Relaxed surfaces of TlLu2Ta3Ba6O18 (I4/m)

Miller indices refer to the conventional cell with roughly a = 5.9 Å, c = 25.3 Å. A slab's termination, or an adsorbate's site, needn't be the most stable one. Unless it was free, the lattice is the bulk crystal's, which may come from another functional.

A (001) slab (6 Ba, 2 Lu, 18 O, 3 Ta and 1 Tl atoms), relaxed in r2SCAN with the first 10 atoms held:
30
Lattice="5.9321 0 0 0 5.9321 0 0 0 26.415" pbc="T T F"
O 2.966 2.966 12.105
Ba 2.966 0 12.205
Ba 0 2.966 12.205
O 0 0 12.305
Ta 0 0 14.289
O 4.453 1.343 14.295
O 1.343 1.479 14.295
Lu 2.966 2.966 14.311
O 4.589 4.453 14.295
O 1.479 4.589 14.295
O 0 0 7.917
Ba 2.966 0 8.146
Ba 0 2.966 8.146
O 2.966 2.966 8.113
Lu 0 0 10.045
O 1.636 1.475 10.089
O 4.457 1.636 10.089
Ta 2.966 2.966 10.077
O 1.475 4.296 10.089
O 4.296 4.457 10.089
O 0 0 16.292
Ba 2.966 0 16.485
Ba 0 2.966 16.485
O 2.966 2.966 16.492
Ta 2.966 2.966 18.36
O 1.597 1.575 18.483
O 4.358 1.597 18.483
O 1.575 4.335 18.483
O 4.335 4.358 18.483
Tl 0 0 18.56

A (100) slab (24 Ba, 8 Lu, 72 O, 12 Ta and 4 Tl atoms), relaxed in r2SCAN:
120
Lattice="5.9321 0 0 0 25.2388 0 0 0 27.6716" pbc="T T F"
O 1.748 0 8.171
O 1.981 8.464 8.347
O 1.981 16.775 8.347
O 4.354 4.231 8.367
O 4.429 12.619 8.388
O 4.354 21.008 8.367
Ba 2.886 2.099 9.231
Ba 2.886 23.14 9.231
Tl 0.073 0 9.317
Ba 2.997 6.379 9.254
Ba 3.024 10.505 9.312
Ba 3.024 14.734 9.312
Ba 2.997 18.86 9.254
O 0.061 6.245 9.42
Lu 0.273 8.446 9.437
Lu 0.273 16.793 9.437
O 0.061 18.994 9.42
O 0.139 2.37 9.501
O 0.072 10.647 9.516
O 0.072 14.591 9.516
O 0.139 22.869 9.501
Ta 5.748 4.281 9.584
Ta 5.791 12.619 9.634
Ta 5.748 20.958 9.584
O 1.73 4.304 10.431
O 1.765 12.619 10.383
O 1.73 20.935 10.431
O 4.231 0 10.547
O 4.231 8.428 10.811
O 4.231 16.811 10.811
O 1.425 0 11.179
O 4.784 4.294 11.167
O 1.381 8.419 11.217
O 4.857 12.619 11.233
O 1.381 16.82 11.217
O 4.784 20.945 11.167
O 3.044 2.006 12.233
O 3.044 23.232 12.233
Ta 3.008 0 12.274
Ba 0.013 2.065 12.346
Lu 2.893 4.217 12.285
Lu 2.893 21.022 12.285
Ba 0.013 23.174 12.346
Ba 0.02 6.389 12.429
O 2.97 6.433 12.393
Ta 3.022 8.407 12.361
O 2.965 10.42 12.391
Tl 2.881 12.619 12.366
O 2.965 14.819 12.391
Ta 3.022 16.832 12.361
O 2.97 18.806 12.393
Ba 0.02 18.85 12.429
Ba 0.007 10.441 12.459
Ba 0.007 14.797 12.459
O 4.638 0 13.441
O 4.543 8.423 13.64
O 4.543 16.816 13.64
O 1.246 4.185 13.704
O 1.246 21.054 13.704
O 1.081 12.619 13.789
O 1.885 0 13.883
O 4.355 4.197 14.032
O 1.72 8.435 13.968
O 1.72 16.804 13.968
O 4.355 21.042 14.032
O 4.26 12.619 14.231
Ba 2.959 2.178 15.212
Ba 2.946 6.231 15.242
Ba 2.946 19.008 15.242
Ba 2.959 23.061 15.212
Tl 0.086 0 15.305
O 0.001 2.199 15.281
Ta 5.876 4.212 15.311
O 5.928 6.186 15.278
Ba 2.953 10.555 15.326
Ba 2.953 14.684 15.326
O 5.928 19.053 15.278
Ta 5.876 21.027 15.311
O 0.001 23.039 15.281
Lu 0.073 8.402 15.386
O 5.854 10.613 15.439
Ta 5.89 12.619 15.398
O 5.854 14.626 15.439
Lu 0.073 16.837 15.386
O 4.041 0 16.439
O 1.585 4.2 16.455
O 4.114 8.325 16.504
O 1.541 12.619 16.493
O 4.114 16.914 16.504
O 1.585 21.038 16.455
O 4.667 4.192 16.86
O 4.667 21.047 16.86
O 4.667 12.619 17.125
O 1.236 8.315 17.24
O 1.236 16.924 17.24
O 1.201 0 17.289
Ta 3.107 0 18.038
Ta 3.15 8.339 18.088
Ta 3.15 16.9 18.088
O 2.894 1.972 18.156
Lu 2.693 4.173 18.235
O 2.827 10.25 18.171
O 2.827 14.989 18.171
Lu 2.693 21.066 18.235
O 2.894 23.267 18.156
O 2.905 6.375 18.251
O 2.905 18.864 18.251
Ba 5.874 2.115 18.359
Ba 5.902 6.241 18.417
Ba 0.08 10.521 18.441
Tl 2.893 12.619 18.355
Ba 0.08 14.718 18.441
Ba 5.902 18.998 18.417
Ba 5.874 23.124 18.359
O 4.469 0 19.284
O 0.985 4.155 19.325
O 4.544 8.388 19.305
O 4.544 16.851 19.305
O 0.985 21.084 19.325
O 1.218 12.619 19.501

A (001) slab (6 Ba, 2 Lu, 18 O, 3 Ta and 1 Tl atoms), relaxed in r2SCAN with the first 10 atoms held:
30
Lattice="5.9321 0 0 0 5.9321 0 0 0 26.4503" pbc="T T F"
Ta 0 0 12.09
O 4.453 1.343 12.096
O 1.343 1.479 12.096
Lu 2.966 2.966 12.112
O 4.589 4.453 12.096
O 1.479 4.589 12.096
O 0 0 14.081
Ba 2.966 0 14.202
Ba 0 2.966 14.202
O 2.966 2.966 14.311
Lu 0 0 7.931
O 1.58 1.567 7.967
O 4.365 1.58 7.967
O 1.567 4.352 7.967
O 4.352 4.365 7.967
Ta 2.966 2.966 8.09
Ba 2.966 0 9.914
Ba 0 2.966 9.914
O 2.966 2.966 9.95
O 0 0 10.06
O 1.837 1.335 16.321
O 4.597 1.837 16.321
Ta 2.966 2.966 16.339
O 1.335 4.095 16.321
O 4.095 4.597 16.321
Tl 0 0 16.364
Ba 2.966 0 18.291
Ba 0 2.966 18.291
O 2.966 2.966 18.313
O 0 0 18.544

A (110) slab (18 Ba, 6 Lu, 54 O, 9 Ta and 3 Tl atoms), relaxed in r2SCAN with the first 30 atoms held:
90
Lattice="8.3892 0 0 -4.1946 12.6194 0 0 0 26.6678" pbc="T T F"
O 4.444 0 12.095
O 0.097 4.22 12.125
O 4.291 8.399 12.125
Ba 2.097 2.114 12.226
Ba 6.292 2.114 12.226
Ba -2.097 6.31 12.226
Ba 2.097 6.31 12.226
Ba -2.097 10.506 12.226
Ba 2.097 10.506 12.226
O 4.098 4.22 12.328
O -0.097 8.399 12.328
O 8.14 0 12.358
O 1.965 0 14.074
O 6.19 4.22 14.227
O 1.996 8.399 14.227
Ta 0 0 14.324
Tl 4.195 0 14.324
O 0 2.004 14.324
O 4.195 2.235 14.324
Lu 0 4.204 14.324
Ta 4.195 4.226 14.324
O 4.195 6.209 14.324
O 0 6.41 14.324
Ta 0 8.393 14.324
Lu 4.195 8.416 14.324
O 0 10.385 14.324
O 4.195 10.615 14.324
O 2.199 4.22 14.42
O -1.996 8.399 14.42
O 6.424 0 14.573
O 0.314 0 7.921
O 4.499 4.205 7.958
O 0.304 8.414 7.958
O -0.168 4.231 8.141
O 4.026 8.388 8.141
O 3.913 0 8.151
Ba 2.045 2.011 8.202
Ba 6.264 2.226 8.184
Ba 6.231 6.209 8.165
Ba 2.036 6.411 8.165
Ba 2.069 10.394 8.184
Ba -2.149 10.609 8.202
O 6.144 0 9.849
O 1.987 4.23 9.984
O -2.208 8.389 9.984
Ta 4.191 0 10.091
Tl 8.365 0 10.086
O 4.183 2.006 10.107
O -0.01 2.254 10.124
Ta -0.007 4.235 10.103
Lu 4.173 4.204 10.079
O -0.008 6.221 10.117
O 4.187 6.399 10.117
Lu -0.021 8.415 10.079
Ta 4.187 8.384 10.103
O 4.185 10.366 10.124
O -0.012 10.613 10.107
O 6.386 4.228 10.253
O 2.191 8.392 10.253
O 2.229 0 10.372
O 0.212 0 16.3
O 4.275 4.224 16.373
O 0.08 8.396 16.373
O 4.013 0 16.534
Ba 2.078 2.096 16.522
Ba 6.304 2.068 16.524
O -0.074 4.207 16.488
Ba -2.098 6.32 16.508
Ba 2.097 6.299 16.508
O 4.121 8.413 16.488
Ba -2.116 10.523 16.522
Ba 2.11 10.552 16.524
Ta -0.014 4.225 18.35
Ta 4.181 8.395 18.35
Ta 4.163 0 18.384
O 6.146 0 18.402
O 1.97 4.205 18.418
O -2.224 8.415 18.418
O 4.211 1.978 18.46
O 0.006 2.235 18.471
Lu 4.206 4.19 18.487
O 6.429 4.213 18.539
O 0.008 6.17 18.459
O 4.203 6.449 18.459
Lu 0.012 8.429 18.487
O 2.234 8.406 18.539
O 4.2 10.385 18.471
O 0.017 10.641 18.46
Tl 0.013 0 18.603
O 2.259 0 18.681

A (101) slab (12 Ba, 4 Lu, 36 O, 6 Ta and 2 Tl atoms), relaxed in r2SCAN with the first 21 atoms held:
60
Lattice="5.9321 0 0 -2.966 12.9633 0 0 0 28.0327" pbc="T T F"
Lu 2.966 3.413 12.091
O 1.566 12.007 12.31
Ba 0 5.464 12.573
O 2.966 5.561 12.596
O -1.213 11.926 12.654
Ta 2.966 7.492 13.049
O 1.343 3.089 13.542
O 2.966 9.431 13.505
Ba 0 9.548 13.533
O 4.453 3.058 13.675
Tl 2.966 11.606 14.016
O -1.487 7.19 14.358
Ba 2.966 0.7 14.5
O 0 0.818 14.528
O 1.623 7.159 14.491
Ta 0 2.757 14.983
O 0 4.687 15.437
O 1.213 11.286 15.379
Ba 2.966 4.785 15.46
O -1.566 11.205 15.722
Lu 0 6.835 15.942
Tl 2.964 12.922 7.984
O 4.253 4.293 8.253
O 0.346 2.4 8.562
Ba 2.91 2.047 8.831
O 1.964 8.488 9.139
Ta -0.173 4.081 9.329
O 0.059 6.03 9.599
Ba 2.957 6.206 9.619
O 1.305 12.79 9.699
O -1.538 12.606 9.906
Lu 0.205 8.195 10.181
O 1.682 3.923 10.342
O -0.035 10.307 10.686
Ba 2.991 10.295 10.675
O 4.787 3.596 10.845
Ta 0.003 12.261 11.036
O -1.693 7.823 11.513
O 2.907 1.289 11.579
Ba 0.031 1.232 11.654
O 1.383 7.769 11.831
O 1.608 2.5 16.184
O 0.057 8.96 16.347
Ba 2.958 8.981 16.41
O 4.664 2.449 16.513
Ta 0.023 10.897 17.018
O 4.16 6.728 17.268
O 0.079 12.876 17.371
O 1.436 6.338 17.552
Ba 2.991 12.685 17.609
Lu 2.801 2.008 17.808
O 1.499 10.473 18.116
O -1.31 10.398 18.268
Ba 0.083 4.021 18.424
O 2.938 4.135 18.495
Ta 3.169 6.043 18.76
O 1.036 1.729 18.885
Ba 0.127 8.249 19.309
O -1.15 5.914 19.724
O 2.36 7.239 19.916
